Relaxed structures from a DFT study of interstitial H in amorphous In2O3

They can include metastable forms and reference structures, such as a clean host or a free molecule. Learned potentials proposed many of the starting structures, and made any amorphous part.

A periodic cell (1 H, 72 In and 108 O atoms, charge +1), relaxed in r2SCAN:
181
Lattice="13.4333 0 0 0 13.4333 0 0 0 13.4333" pbc="T T T"
In 13.028 8.063 0.088
In 2.095 10.812 0.079
O 11.994 0.333 0.17
O 6.796 3.051 0.29
O 5.605 7.442 0.316
In 7.56 1.134 0.399
O 1.082 4.034 0.351
In 9.909 10.282 0.569
O 3.998 4.706 0.66
In 12.509 4.794 0.822
In 12.706 11.782 0.884
O 3.098 12.393 0.97
O 11.2 8.525 1.133
O 0.539 9.71 1.076
In 2.714 2.918 1.317
In 8.093 4.327 1.288
In 7.301 8.44 1.342
O 5.966 13.414 1.326
O 1.119 1.409 1.44
O 3.46 9.646 1.407
O 6.057 10.222 1.362
O 8.444 6.559 1.506
In 10.582 1.137 1.615
O 12.082 2.828 1.656
In 4.958 6.219 1.94
O 0.009 6.519 1.904
In 7.448 11.837 1.869
O 10.852 5.3 2.016
In 1.968 8.314 1.983
O 8.649 0.252 2.196
O 8.566 9.995 2.211
O 11 11.443 2.252
O 9.239 2.904 2.398
O 0.348 12.208 2.63
In 2.119 13.287 2.619
O 3.562 1.53 2.714
O 6.598 4.994 2.695
O 3.074 6.674 2.713
In 11.35 7.167 2.672
In 4.615 10.601 2.924
O 1.784 3.607 3.117
In 13.432 2.145 3.191
O 6.328 7.677 3.174
In 1.315 5.622 3.34
In 5.268 0.49 3.355
O 6.485 2.183 3.415
O 11.634 0.852 3.453
In 10.777 3.818 3.543
O 6.256 11.946 3.649
In 8.066 6.463 3.686
In 10.045 9.989 3.665
O 3.582 12.265 3.832
In 8.379 1.527 3.923
O 9.72 7.857 4
O 1.441 8.822 3.958
In 12.202 12.353 3.987
O 12.701 3.773 4.348
O 1.285 1.016 4.491
In 3.023 2.532 4.545
In 6.099 3.996 4.503
O 12.346 7.088 4.46
O 9.539 5.178 4.655
O 4.572 9.459 4.679
O 11.823 10.429 4.696
O 4.141 4.375 4.856
In 13.083 8.904 5.046
O 9.906 2.488 5.102
O 8.792 10.641 5.125
O 1.426 5.748 5.334
In 5.735 7.806 5.271
O 4.522 1.219 5.378
O 6.843 5.957 5.44
O 7.888 0.268 5.495
In 2.743 8.89 5.564
In 7.118 11.771 5.576
In 10.719 6.681 5.752
O 7.16 3.042 5.994
In 3.648 12.38 5.952
O 12.309 13.043 6.086
In 0.222 4.186 6.233
O 2.199 3.149 6.398
In 8.848 4.023 6.427
In 11.028 1.416 6.454
In 3.151 5.317 6.464
O 2.444 10.728 6.517
In 0.644 0.674 6.557
O 3.931 7.385 6.557
In 6.371 1.182 6.68
O 7.098 8.46 6.718
O 0.781 8.571 6.731
O 5.526 12.554 6.75
O 10.906 8.487 6.78
O 12.22 5.592 6.87
In 9.062 9.581 6.874
O 12.867 2.346 7.062
O 2.511 0.139 7.199
O 9.484 5.833 7.325
O 7.539 10.994 7.521
In 3.3 1.947 7.718
O 10.143 3.053 7.826
O 1.409 5.342 7.842
In 7.637 6.753 7.91
O 10.362 0.189 8.033
In 0.246 7.002 7.998
O 5.258 2.308 8.113
O 10.265 10.846 8.214
In 1.428 10.076 8.254
In 11.936 12.162 8.33
O 7.641 0.738 8.478
In 11.104 4.883 8.505
O 3.924 5.253 8.527
H 5.548 12.549 8.608
O 0.111 0.189 8.698
O 7.364 4.815 8.719
In 6.469 9.616 8.749
O 8.78 8.388 8.811
In 8.721 12.178 8.792
In 3.992 7.572 8.864
In 11.04 8.775 8.896
O 12.821 10.201 8.879
O 4.429 9.775 9.009
O 1.904 8.131 9.093
O 6.083 7.48 9.196
In 9.45 1.652 9.298
O 2.07 2.535 9.301
In 5.475 4.126 9.296
O 12.057 6.882 9.309
In 13.073 2.066 9.546
O 12.95 4.114 9.503
O 5.478 12.664 9.585
In 2.006 4.665 9.691
O 1.958 11.352 9.744
In 6.451 1.163 10.14
O 7.763 10.694 10.144
In 3.933 11.354 10.428
O 10.356 4.786 10.461
O 12.12 12.377 10.507
O 11.157 1.672 10.609
O 5.014 2.526 10.7
O 8.269 2.706 10.68
In 8.204 4.847 10.733
In 0.923 12.843 10.743
O 8.963 13.121 10.682
O 10.627 9.189 10.885
O 3.797 7.043 10.985
In 8.534 8.88 10.997
In 12.41 5.502 11.059
O 1.05 5.988 11.089
In 2.881 1.935 11.197
In 12.348 10.413 11.179
O 6.075 4.97 11.279
In 1.98 8.117 11.271
O 3.098 13.271 11.34
O 0.7 1.46 11.41
O 8.23 6.815 11.423
O 3.056 4.076 11.45
In 5.886 7.044 11.489
O 0.043 8.785 11.633
O 6.35 9.041 11.611
In 7.234 11.919 11.726
In 10.705 13.242 11.889
In 10.214 3.079 11.963
O 3.119 9.828 11.958
O 6.476 0.454 12.114
O 5.192 11.505 12.219
O 12.179 3.678 12.451
O 0.519 11.732 12.523
In 5.131 3.581 12.599
In 2.323 5.466 12.834
O 11.25 11.252 12.824
O 9.137 4.651 12.916
O 11.778 6.418 12.856
O 9.575 1.407 13.146
In 4.925 9.54 13.104
In 4.496 13.332 13.148
O 3.788 1.95 13.18
In 9.652 6.747 13.151
O 8.777 8.726 13.158
In 13.306 2.013 13.28
O 1.792 7.408 13.394
O 8.42 11.828 13.413

A periodic cell (72 In and 108 O atoms), relaxed in r2SCAN:
180
Lattice="13.4333 0 0 0 13.4333 0 0 0 13.4333" pbc="T T T"
In 13.098 8.066 0.045
O 11.962 0.345 0.175
In 9.919 6.686 0.202
In 9.778 10.053 0.167
In 2.051 10.782 0.175
In 7.548 1.156 0.344
O 6.814 3.071 0.273
O 1.075 3.991 0.404
O 5.571 7.385 0.381
O 3.957 4.697 0.74
In 12.558 4.78 0.842
In 12.632 11.812 0.925
O 3.031 12.426 0.936
O 11.173 8.422 1.061
O 0.516 9.648 1.134
O 5.998 13.382 1.299
In 2.735 2.901 1.409
In 7.965 4.407 1.366
In 7.286 8.326 1.435
O 6.093 10.122 1.447
O 1.111 1.42 1.477
O 3.452 9.627 1.527
In 10.565 1.119 1.659
O 12.049 2.857 1.686
O 8.429 6.54 1.784
In 7.505 11.787 1.757
O 0.1 6.531 1.927
O 10.9 5.429 1.968
O 8.681 9.922 1.985
In 4.893 6.231 2.07
In 1.934 8.28 2.077
O 8.621 0.276 2.156
O 11.008 11.667 2.307
O 9.193 3.005 2.405
O 0.372 12.162 2.62
In 2.116 13.242 2.637
O 6.367 4.901 2.654
O 3.57 1.464 2.77
O 3.001 6.629 2.822
In 11.583 7.223 2.77
In 4.71 10.456 3.058
In 13.424 2.172 3.217
O 1.817 3.571 3.207
In 5.294 0.388 3.332
O 6.311 7.675 3.31
O 6.434 2.126 3.397
In 10.18 10.066 3.448
O 11.691 0.883 3.459
In 1.216 5.569 3.471
In 10.725 3.895 3.575
O 6.341 11.877 3.571
O 3.631 12.178 3.808
In 8.351 1.593 3.938
O 9.99 7.967 3.943
In 8.143 6.742 4.042
O 1.379 8.808 4.024
In 12.268 12.396 4.04
O 12.718 3.888 4.303
O 1.256 0.931 4.473
In 6.061 3.948 4.486
In 3.002 2.368 4.634
O 12.524 6.969 4.557
O 11.938 10.422 4.578
O 9.559 5.257 4.764
O 4.68 9.431 4.879
O 9.921 2.489 5.034
O 9.034 10.761 4.978
O 4.131 4.082 5.141
In 13.02 8.881 5.248
O 4.565 0.971 5.409
O 1.464 5.619 5.444
In 7.272 11.715 5.434
O 7.875 0.244 5.464
O 6.758 5.744 5.47
In 5.851 7.793 5.638
In 2.739 8.868 5.552
In 10.807 6.659 5.832
O 7.183 2.91 5.93
O 8 8.003 5.95
In 3.651 12.34 5.943
O 12.337 13.089 6.146
In 0.198 4.14 6.3
In 10.913 1.477 6.493
O 1.985 2.812 6.453
In 3.196 5.29 6.543
O 3.824 7.321 6.527
O 2.45 10.705 6.527
In 0.653 0.79 6.588
In 8.531 4.236 6.624
In 6.382 1.074 6.681
O 11.247 8.511 6.719
In 9.312 9.572 6.679
O 5.562 12.162 6.72
O 0.869 8.539 6.807
O 12.26 5.566 6.977
O 12.731 2.381 7.106
O 2.501 0.066 7.237
O 7.761 10.939 7.339
O 9.544 5.903 7.437
O 9.942 3.073 7.841
In 3.232 1.871 7.855
O 1.481 5.258 7.928
O 6.028 8.136 7.872
In 0.325 6.949 8.034
O 10.357 0.23 8.082
In 7.793 6.999 8.085
O 10.429 10.888 8.097
O 5.234 2.124 8.16
In 1.53 10.082 8.315
In 12.027 12.246 8.314
In 5.991 10.719 8.397
O 7.573 0.65 8.507
In 11.046 4.805 8.531
O 4.064 5.197 8.537
O 7.353 4.848 8.57
O 9.094 8.535 8.635
In 4.129 7.779 8.729
O 0.16 0.295 8.758
In 8.859 12.108 8.773
In 11.195 8.855 8.903
O 12.906 10.269 8.922
O 4.202 9.925 9.029
O 1.974 8.11 9.11
In 5.585 4.033 9.297
In 9.337 1.633 9.368
O 2.11 2.639 9.411
O 12.164 6.975 9.364
O 12.846 4.133 9.515
In 13.008 2.112 9.627
In 2.271 4.785 9.76
O 5.527 12.367 9.758
O 1.874 11.355 9.88
In 6.131 0.925 10.015
O 7.685 10.707 9.991
O 7.671 6.984 10.379
O 10.346 4.969 10.517
O 12.134 12.435 10.531
O 11.109 1.727 10.638
In 3.821 11.37 10.612
O 8.994 13.117 10.646
O 5.01 2.523 10.713
O 8.362 2.88 10.737
In 8.213 4.984 10.715
O 3.95 7.131 10.757
In 8.467 8.899 10.766
In 0.895 12.903 10.814
O 10.577 9.335 10.9
In 12.45 5.56 11.027
O 1.139 5.982 11.125
In 2.043 8.088 11.248
In 12.402 10.467 11.201
In 2.844 2.008 11.297
O 6.101 4.985 11.325
O 3.095 13.352 11.352
O 0.685 1.511 11.471
O 3.154 4.145 11.568
In 5.854 7.061 11.623
O 0.089 8.806 11.606
In 7.073 11.873 11.597
O 6.323 9.069 11.711
In 10.685 13.293 11.885
In 10.157 3.184 11.989
O 6.45 0.449 12.072
O 3.093 9.784 12.058
O 5.109 11.496 12.384
O 12.143 3.682 12.476
In 5.135 3.611 12.635
O 0.492 11.724 12.581
O 9.026 4.883 12.928
O 11.951 6.385 12.88
O 11.23 11.24 12.853
In 2.291 5.446 12.969
O 8.726 8.328 12.968
O 9.571 1.457 13.163
O 3.799 1.973 13.238
In 4.907 9.54 13.218
O 8.336 11.652 13.241
In 4.485 13.36 13.196
In 13.264 2.016 13.336
O 1.871 7.425 13.396

A periodic cell (72 In and 108 O atoms), relaxed in HSE06:
180
Lattice="13.4333 0 0 0 13.4333 0 0 0 13.4333" pbc="T T T"
In 13.116 8.045 0.025
O 11.936 0.368 0.145
In 9.932 6.74 0.211
In 2.035 10.761 0.187
O 6.829 3.08 0.254
In 7.543 1.157 0.35
O 1.068 3.968 0.396
O 5.588 7.383 0.39
In 9.857 10.182 0.404
O 3.942 4.676 0.72
In 12.55 4.771 0.836
In 12.6 11.861 0.873
O 3.021 12.405 0.937
O 11.22 8.356 1.079
O 0.556 9.58 1.128
In 7.975 4.425 1.342
O 5.983 13.398 1.314
In 2.729 2.866 1.39
In 7.286 8.342 1.444
O 1.103 1.401 1.462
O 3.442 9.619 1.541
O 6.052 10.125 1.475
In 10.537 1.204 1.616
O 12.05 2.847 1.677
O 8.427 6.543 1.768
In 7.452 11.788 1.79
O 10.919 5.419 1.986
In 4.917 6.216 2.042
O 0.129 6.469 1.957
O 10.941 11.311 2.049
O 8.628 0.292 2.148
In 1.942 8.265 2.083
O 8.584 9.916 2.106
O 9.187 3.036 2.393
O 6.353 4.868 2.626
O 0.362 12.118 2.571
In 2.103 13.221 2.624
O 3.552 1.437 2.774
O 3.038 6.627 2.793
In 11.619 7.196 2.783
In 4.684 10.45 3.079
In 13.396 2.13 3.195
O 1.826 3.529 3.185
In 5.281 0.392 3.35
O 11.74 0.718 3.289
O 6.33 7.631 3.313
O 6.429 2.113 3.416
In 1.317 5.526 3.42
In 10.141 10.032 3.521
In 10.705 3.913 3.592
O 6.309 11.889 3.601
O 3.595 12.159 3.827
In 8.347 1.58 3.92
O 9.997 7.944 3.936
In 8.16 6.753 4.043
O 1.387 8.796 4.037
In 12.395 12.389 4.097
O 12.691 3.809 4.302
O 1.216 0.898 4.453
In 6.057 3.941 4.466
In 2.988 2.352 4.626
O 12.493 7.002 4.592
O 11.949 10.451 4.551
O 9.561 5.256 4.799
O 10.019 2.339 4.896
O 4.667 9.375 4.859
O 9.03 10.793 5.033
O 4.134 4.059 5.148
In 13.017 8.896 5.237
O 4.56 0.977 5.413
O 1.471 5.566 5.396
O 7.822 0.266 5.459
O 6.787 5.718 5.462
In 7.261 11.742 5.457
In 5.859 7.768 5.647
In 2.737 8.86 5.564
O 7.223 2.934 5.906
In 10.789 6.679 5.854
O 7.988 8.023 5.944
In 3.633 12.339 5.949
O 12.379 13.085 6.15
In 0.169 4.146 6.257
O 1.965 2.786 6.434
In 10.89 1.525 6.514
In 3.185 5.281 6.536
O 3.8 7.306 6.531
In 0.647 0.826 6.601
O 2.478 10.679 6.561
In 6.386 1.135 6.682
In 8.409 4.359 6.676
O 11.206 8.546 6.704
In 9.267 9.594 6.721
O 5.536 12.144 6.708
O 0.84 8.543 6.808
O 12.237 5.557 6.971
O 12.711 2.401 7.085
O 2.495 0.086 7.211
O 7.749 10.993 7.383
O 9.526 5.946 7.473
In 3.242 1.879 7.829
O 9.884 3.104 7.793
O 6.008 8.033 7.85
O 1.463 5.259 7.899
In 0.334 6.948 8.027
O 10.363 0.262 8.075
O 10.428 10.926 8.102
O 5.229 2.14 8.159
In 7.802 7.05 8.168
In 1.499 10.091 8.319
In 12.029 12.272 8.308
In 5.985 10.834 8.422
O 7.565 0.679 8.518
In 11.033 4.779 8.508
O 4.02 5.11 8.525
O 7.317 4.896 8.606
O 0.151 0.324 8.747
In 4.129 7.823 8.726
O 9.077 8.591 8.655
In 8.878 12.116 8.815
In 11.2 8.86 8.864
O 12.9 10.293 8.895
O 1.99 8.142 9.107
O 4.286 9.934 9.077
In 5.567 4.045 9.325
O 12.191 6.996 9.342
In 9.332 1.656 9.355
O 2.132 2.61 9.403
O 12.828 4.117 9.515
In 13.005 2.106 9.653
In 2.239 4.742 9.729
O 5.501 12.405 9.778
O 1.896 11.374 9.862
In 6.156 0.927 10.04
O 7.708 10.738 10.06
O 7.72 7.025 10.446
O 10.353 4.98 10.488
O 12.174 12.439 10.512
O 11.104 1.74 10.62
In 3.819 11.37 10.633
O 9.017 13.159 10.639
O 5.042 2.523 10.724
O 8.39 2.921 10.718
In 8.221 5.013 10.745
O 3.983 7.166 10.734
O 10.631 9.295 10.833
In 0.901 12.89 10.823
In 8.528 8.945 10.854
In 12.443 5.578 10.995
O 1.143 5.964 11.082
In 2.057 8.076 11.247
In 12.382 10.455 11.178
In 2.861 1.993 11.286
O 6.101 5.011 11.336
O 3.088 13.347 11.374
O 0.693 1.5 11.47
O 3.145 4.124 11.541
In 5.864 7.089 11.628
O 0.123 8.836 11.617
In 7.078 11.857 11.668
O 6.358 9.074 11.794
In 10.707 13.301 11.849
In 10.162 3.199 11.973
O 6.466 0.432 12.086
O 3.094 9.78 12.076
O 5.102 11.5 12.393
O 12.136 3.667 12.481
In 5.139 3.614 12.637
O 0.496 11.725 12.598
O 11.2 11.276 12.755
O 9.05 4.929 12.917
In 2.275 5.405 12.938
O 11.972 6.368 12.865
O 8.823 8.454 13.036
O 9.553 1.494 13.149
O 3.808 1.964 13.229
In 4.898 9.549 13.241
In 4.474 13.35 13.214
In 13.265 2.015 13.325
O 8.318 11.671 13.318
O 1.869 7.372 13.369

A periodic cell (1 H, 72 In and 108 O atoms, charge +1), relaxed in r2SCAN:
181
Lattice="13.4333 0 0 0 13.4333 0 0 0 13.4333" pbc="T T T"
In 13.091 8.057 0.041
In 9.748 10.013 0.041
O 12.017 0.288 0.182
In 9.918 6.672 0.189
In 2.08 10.773 0.165
In 7.61 1.13 0.289
O 1.067 3.997 0.433
O 5.569 7.385 0.363
O 6.719 2.999 0.488
O 3.95 4.697 0.75
In 12.549 4.767 0.863
In 12.677 11.734 0.933
O 3.051 12.416 0.946
O 11.162 8.44 1.026
O 0.499 9.671 1.118
O 6.011 13.402 1.309
In 2.723 2.908 1.425
In 7.943 4.476 1.373
In 7.289 8.332 1.416
O 6.094 10.116 1.41
O 1.098 1.431 1.506
O 3.448 9.598 1.511
In 10.626 0.76 1.746
O 12.002 2.84 1.742
In 7.489 11.784 1.724
O 8.425 6.562 1.796
O 10.888 5.453 1.949
O 0.085 6.555 1.927
O 8.712 9.963 1.921
In 4.852 6.269 2.054
In 1.904 8.278 2.085
O 8.581 0.311 2.199
O 11 11.902 2.315
H 6.26 2.509 2.359
O 9.051 3.121 2.524
O 0.383 12.156 2.63
In 2.112 13.247 2.631
O 6.287 4.897 2.65
O 3.576 1.454 2.768
O 2.97 6.63 2.837
In 11.558 7.257 2.757
In 4.703 10.407 3.038
In 13.424 2.198 3.247
O 1.833 3.578 3.237
In 5.24 0.277 3.338
O 6.304 2.199 3.289
O 6.308 7.708 3.29
In 10.171 10.162 3.395
In 10.732 3.897 3.526
In 1.164 5.569 3.493
O 6.332 11.815 3.547
O 11.687 0.919 3.605
O 3.625 12.153 3.807
In 8.338 1.695 3.945
O 9.994 8.051 3.916
O 1.363 8.831 4.024
In 8.17 6.837 4.06
In 12.346 12.422 4.098
O 12.728 3.945 4.292
O 11.972 10.413 4.438
O 1.256 0.92 4.482
O 12.517 6.974 4.537
In 3.014 2.358 4.643
In 6.029 4.14 4.556
O 9.571 5.304 4.728
O 4.65 9.45 4.887
O 9.085 10.843 4.976
O 9.913 2.568 5.115
O 4.125 4.067 5.22
In 12.999 8.887 5.239
O 7.734 0.286 5.32
O 4.61 0.963 5.343
In 7.275 11.716 5.41
O 1.458 5.64 5.463
O 6.749 5.86 5.51
In 2.71 8.871 5.56
In 5.84 7.857 5.654
O 7.214 2.918 5.758
In 10.832 6.654 5.833
O 7.999 8.077 5.919
In 3.652 12.315 5.951
O 12.391 13.05 6.193
In 0.206 4.146 6.312
In 10.964 1.461 6.484
O 1.988 2.805 6.46
In 8.678 4.128 6.53
O 2.42 10.715 6.528
In 0.691 0.79 6.616
In 3.18 5.322 6.572
O 3.814 7.349 6.55
In 6.362 1.094 6.668
O 11.252 8.522 6.704
In 9.331 9.591 6.658
O 5.572 12.166 6.706
O 0.844 8.549 6.809
O 12.268 5.569 6.99
O 12.755 2.375 7.082
O 2.558 0.094 7.241
O 7.779 10.964 7.315
O 9.543 5.858 7.4
In 3.229 1.912 7.892
O 9.989 3.054 7.874
O 6.048 8.137 7.874
O 1.479 5.263 7.954
In 7.79 6.944 8.034
In 0.323 6.957 8.046
O 10.365 0.221 8.064
O 5.242 2.151 8.133
O 10.439 10.876 8.102
In 1.517 10.082 8.322
In 12.041 12.242 8.332
In 6.012 10.729 8.385
O 7.584 0.685 8.472
O 4.07 5.191 8.549
O 7.378 4.789 8.561
In 11.05 4.822 8.552
O 9.093 8.497 8.606
In 4.142 7.805 8.738
O 0.171 0.307 8.78
In 8.876 12.108 8.763
In 11.179 8.854 8.915
O 12.898 10.255 8.947
O 4.219 9.945 9.014
O 1.977 8.118 9.113
In 5.596 4.038 9.305
In 9.359 1.626 9.381
O 2.095 2.652 9.44
O 12.147 6.971 9.369
O 12.842 4.131 9.528
In 13.023 2.117 9.668
In 2.291 4.803 9.783
O 5.551 12.383 9.752
O 1.883 11.374 9.863
In 6.152 0.942 10.001
O 7.689 10.705 9.962
O 7.651 6.943 10.342
O 10.347 4.952 10.54
O 12.137 12.425 10.538
In 3.829 11.386 10.594
O 8.999 13.12 10.633
O 11.119 1.712 10.663
O 5.01 2.519 10.71
In 8.224 4.952 10.694
In 8.427 8.866 10.708
O 8.373 2.842 10.789
O 3.951 7.118 10.751
In 0.904 12.903 10.828
O 10.53 9.352 10.926
In 12.455 5.554 11.038
O 1.14 5.982 11.14
In 2.041 8.083 11.25
In 12.407 10.456 11.205
In 2.837 2.011 11.32
O 6.127 4.951 11.369
O 3.106 13.355 11.36
O 0.687 1.505 11.507
O 3.16 4.145 11.591
In 5.857 7.031 11.614
O 0.076 8.783 11.598
In 7.073 11.878 11.563
O 6.321 9.048 11.664
In 10.698 13.277 11.89
In 10.165 3.154 12.035
O 3.103 9.782 12.036
O 6.457 0.46 12.066
O 5.12 11.497 12.37
O 12.144 3.664 12.504
O 0.513 11.696 12.568
In 5.139 3.591 12.662
O 9.002 4.854 12.946
O 11.945 6.37 12.883
O 8.684 8.28 12.947
O 11.247 11.223 12.877
In 2.282 5.446 12.986
O 9.633 1.397 13.221
In 4.916 9.526 13.179
O 8.345 11.683 13.209
In 4.495 13.36 13.195
O 3.797 1.97 13.257
In 13.239 2.002 13.371
O 1.864 7.432 13.402

A periodic cell (1 H, 72 In and 108 O atoms, charge +1), relaxed in HSE06:
181
Lattice="13.4333 0 0 0 13.4333 0 0 0 13.4333" pbc="T T T"
In 13.112 8.044 0.048
In 9.759 10.034 0.111
O 12.018 0.273 0.174
In 9.935 6.673 0.202
In 2.093 10.768 0.167
In 7.614 1.13 0.287
O 5.574 7.398 0.339
O 1.073 3.998 0.425
O 6.739 2.997 0.465
O 3.94 4.693 0.722
In 12.563 4.766 0.859
In 12.69 11.726 0.923
O 3.04 12.419 0.945
O 11.195 8.416 1.038
O 0.532 9.653 1.119
O 6.008 13.404 1.312
In 2.719 2.894 1.409
In 7.941 4.476 1.366
In 7.303 8.331 1.397
O 6.094 10.114 1.421
O 1.098 1.431 1.502
O 3.459 9.608 1.523
In 10.619 0.683 1.732
O 12.028 2.855 1.735
In 7.464 11.782 1.731
O 8.427 6.548 1.774
O 10.91 5.453 1.945
In 4.885 6.278 2.02
O 0.104 6.535 1.956
O 8.706 9.979 1.951
In 1.922 8.293 2.091
O 8.579 0.31 2.2
O 11.005 11.867 2.298
H 6.27 2.504 2.369
O 9.036 3.15 2.548
O 6.259 4.862 2.611
O 0.38 12.163 2.623
In 2.11 13.247 2.629
O 3.567 1.447 2.769
O 3.009 6.65 2.794
In 11.567 7.24 2.768
In 4.718 10.39 3.058
In 13.414 2.19 3.236
O 1.84 3.568 3.213
O 6.328 7.696 3.222
In 5.227 0.278 3.34
O 6.31 2.185 3.29
In 1.272 5.564 3.443
In 10.156 10.159 3.434
In 10.736 3.898 3.507
O 11.685 0.891 3.551
O 6.329 11.824 3.561
O 3.625 12.145 3.817
In 8.34 1.694 3.926
O 9.983 8.056 3.882
O 1.371 8.805 4.04
In 8.167 6.867 4.051
In 12.348 12.419 4.087
O 12.694 3.892 4.3
O 11.974 10.421 4.442
O 1.249 0.938 4.474
In 6.017 4.154 4.534
In 3.009 2.365 4.636
O 12.471 7.001 4.566
O 9.586 5.315 4.721
O 4.647 9.376 4.868
O 9.069 10.847 5.002
O 9.912 2.546 5.112
O 4.116 4.083 5.189
In 12.99 8.89 5.233
O 7.716 0.325 5.325
O 4.614 0.979 5.333
O 1.453 5.616 5.419
O 6.73 5.882 5.431
In 7.285 11.76 5.418
In 2.707 8.869 5.576
In 5.834 7.822 5.693
O 7.205 2.966 5.764
In 10.814 6.662 5.855
O 7.978 8.092 5.902
In 3.64 12.338 5.95
O 12.386 13.067 6.176
In 0.177 4.167 6.271
O 1.997 2.839 6.449
In 10.974 1.465 6.496
In 8.752 4.097 6.454
In 0.676 0.811 6.606
In 3.152 5.303 6.568
O 3.765 7.338 6.581
O 2.465 10.702 6.561
In 6.36 1.148 6.666
O 11.203 8.533 6.703
In 9.277 9.589 6.679
O 5.56 12.187 6.686
O 0.81 8.571 6.817
O 12.759 2.388 7.04
O 12.242 5.564 7.001
O 2.542 0.134 7.202
O 7.769 11.01 7.334
O 9.517 5.824 7.396
In 3.219 1.944 7.878
O 9.992 3.043 7.867
O 1.445 5.29 7.936
O 6.031 7.972 7.868
O 10.366 0.228 8.067
O 5.225 2.125 8.15
In 7.798 6.899 8.099
In 0.319 6.979 8.053
O 10.431 10.888 8.098
In 1.482 10.106 8.319
In 12.032 12.254 8.341
In 6.008 10.872 8.396
O 7.582 0.707 8.49
O 3.994 5.017 8.525
In 11.045 4.796 8.552
O 9.062 8.496 8.608
O 7.358 4.795 8.652
In 4.133 7.866 8.735
O 0.141 0.315 8.774
In 8.896 12.111 8.788
In 11.159 8.864 8.888
O 12.885 10.278 8.938
O 4.308 9.967 9.041
O 1.981 8.173 9.118
In 5.579 4.039 9.333
In 9.364 1.628 9.389
O 2.071 2.603 9.446
O 12.158 7.002 9.364
O 12.836 4.113 9.545
In 13.035 2.105 9.707
In 2.229 4.746 9.754
O 1.905 11.4 9.842
O 5.521 12.425 9.774
In 6.159 0.953 10.012
O 7.688 10.739 9.986
O 7.689 6.95 10.401
O 10.354 4.962 10.526
In 3.827 11.386 10.61
O 12.155 12.408 10.554
O 9.034 13.127 10.635
O 11.127 1.709 10.667
O 5.027 2.519 10.728
In 8.225 4.946 10.731
O 3.974 7.145 10.714
In 8.432 8.888 10.723
O 8.42 2.846 10.808
In 0.904 12.884 10.847
O 10.532 9.359 10.872
In 12.445 5.572 11.021
O 1.138 5.978 11.106
In 2.046 8.075 11.249
In 12.385 10.433 11.202
In 2.84 1.995 11.323
O 6.119 4.964 11.396
O 3.101 13.348 11.384
O 0.687 1.48 11.527
O 3.131 4.122 11.562
In 5.862 7.047 11.601
O 0.092 8.799 11.62
In 7.074 11.876 11.595
O 6.353 9.053 11.697
In 10.723 13.287 11.879
In 10.178 3.148 12.047
O 3.114 9.775 12.047
O 6.478 0.448 12.069
O 5.119 11.5 12.375
O 12.144 3.651 12.512
O 0.525 11.684 12.581
In 5.136 3.593 12.668
O 11.964 6.363 12.88
O 11.255 11.195 12.881
O 9.026 4.855 12.95
In 2.277 5.426 12.955
O 8.732 8.31 12.973
O 9.639 1.382 13.232
In 4.929 9.532 13.187
O 8.334 11.674 13.235
In 4.491 13.355 13.206
O 3.804 1.965 13.253
In 13.229 1.999 13.384
O 1.862 7.404 13.384
